Relaxed structures: I41/amd BaCu2O2(001) on Fd-3m Ge(100)

1 cell of BaCu2O2(001) on 2 of Ge(100), with [010] along [001]; the film is strained by −0.6% and −0.6% in the plane and +0.7% along its normal. The learned potential PET-MAD placed the film on the substrate, for up to three pairs of terminations. DFT then relaxed up to 6 Å on each side of the interface, with the rest of the substrate held and the rest of the film rigid, and the same atoms of each slab alone.

The interface (8 Ba, 16 Cu, 32 Ge, 4 H and 16 O atoms), relaxed in r2SCAN+rVV10:
76
Lattice="4.0008 4.0008 0 -4.0008 4.0008 0 0 0 56" pbc="T T F"
H -1.188 2.007 6.974
H 1.194 2.016 6.969
H -1.188 6.008 6.974
H 1.194 6.016 6.969
Ge 0.005 2.009 7.913
Ge 0.005 6.01 7.913
Ge 0.003 0.008 9.291
Ge 0.003 4.009 9.291
Ge -1.997 4.005 10.7
Ge 2.004 4.005 10.7
Ge -2 2.005 12.121
Ge 2.001 2.005 12.121
Ge 0 2 13.537
Ge 0 6.001 13.537
Ge 0 0 14.952
Ge 0 4.001 14.952
Ge -2 4.001 16.366
Ge 2 4.001 16.366
Ge -2 2 17.781
Ge 2 2 17.781
Ge 0 2 19.195
Ge 0 6.001 19.195
Ge 0 0 20.61
Ge 0 4.001 20.61
Ge -2 4.001 22.024
Ge 2 4.001 22.024
Ge -2 2 23.439
Ge 2 2 23.439
Ge 0 6.001 24.799
Ge -0.003 2 24.907
Ge -0.074 4.078 26.266
Ge 0.027 7.923 26.272
Ge 1.984 4.065 27.583
Ge -2.031 3.977 27.828
Ge 1.124 2.162 28.941
Ge -1.372 1.897 29.093
O 1.543 2.582 30.721
Cu 2.507 4.289 30.775
Ba -0.739 4.649 31.076
O 0.935 6.8 31.54
Cu 1.98 5.869 32.687
Cu 0.041 7.837 32.66
Ba 1.18 2.709 33.682
O -0.896 0.923 33.76
O -0.856 4.709 33.777
Cu -1.871 3.706 34.941
Cu 0.147 5.721 34.946
O 1.142 6.713 36.134
Ba 3.143 4.714 36.232
O 1.143 2.713 36.332
Cu 0.143 3.714 37.495
Cu -1.858 5.715 37.496
O -0.857 4.714 38.658
Ba 1.141 6.715 38.758
O 3.14 4.715 38.856
Cu 0.141 1.714 40.019
Cu 2.142 3.713 40.02
O 1.142 2.712 41.184
Ba -0.858 4.714 41.282
O 1.143 6.714 41.382
Cu 2.143 5.715 42.546
Cu 0.143 7.715 42.545
O 3.143 4.714 43.708
Ba 1.141 2.714 43.808
O -0.86 4.715 43.906
Cu -1.846 3.728 45.116
Cu 0.123 5.699 45.129
O 1.21 2.786 46.312
O 1.146 6.717 46.286
Ba 3.144 4.722 46.362
Cu 0.12 3.795 47.384
Cu -1.783 5.7 47.387
O -0.833 4.745 48.595
Cu 0.426 2.002 48.949
O 3.154 4.723 48.974
Ba 1.085 6.659 49.023

The strained slab of I41/amd BaCu2O2(001) alone (8 Ba, 16 Cu and 16 O atoms), relaxed in r2SCAN+rVV10:
40
Lattice="4.0008 4.0008 0 -4.0008 4.0008 0 0 0 32" pbc="T T F"
O 1.052 2.849 7.027
Ba -0.894 4.632 7.019
Cu 2.457 3.946 7.067
O 1.166 6.741 7.428
Cu 2.129 5.771 8.618
Cu 0.217 7.694 8.629
Ba 1.136 2.71 9.675
O -0.863 4.718 9.747
O 3.202 4.762 9.704
Cu -1.877 3.705 10.913
Cu 0.146 5.727 10.915
O 1.135 6.716 12.119
Ba 3.135 4.718 12.217
O 1.136 2.717 12.317
Cu 0.136 3.717 13.48
Cu -1.865 5.718 13.481
O -0.865 4.718 14.643
Ba 1.134 6.718 14.743
O 3.133 4.719 14.841
Cu 0.133 1.717 16.005
Cu 2.134 3.716 16.005
O 1.135 2.716 17.169
Ba -0.866 4.718 17.267
O 1.136 6.717 17.367
Cu 2.136 5.718 18.531
Cu 0.136 7.718 18.53
O 3.136 4.718 19.693
Ba 1.134 2.718 19.793
O -0.868 4.719 19.891
Cu -1.854 3.732 21.102
Cu 0.115 5.702 21.114
O 1.202 2.789 22.297
Ba 3.136 4.725 22.347
O 1.138 6.721 22.271
Cu 0.113 3.798 23.369
Cu -1.79 5.704 23.372
O -0.84 4.749 24.581
Cu 0.419 2.006 24.934
O 3.147 4.727 24.959
Ba 1.078 6.663 25.008
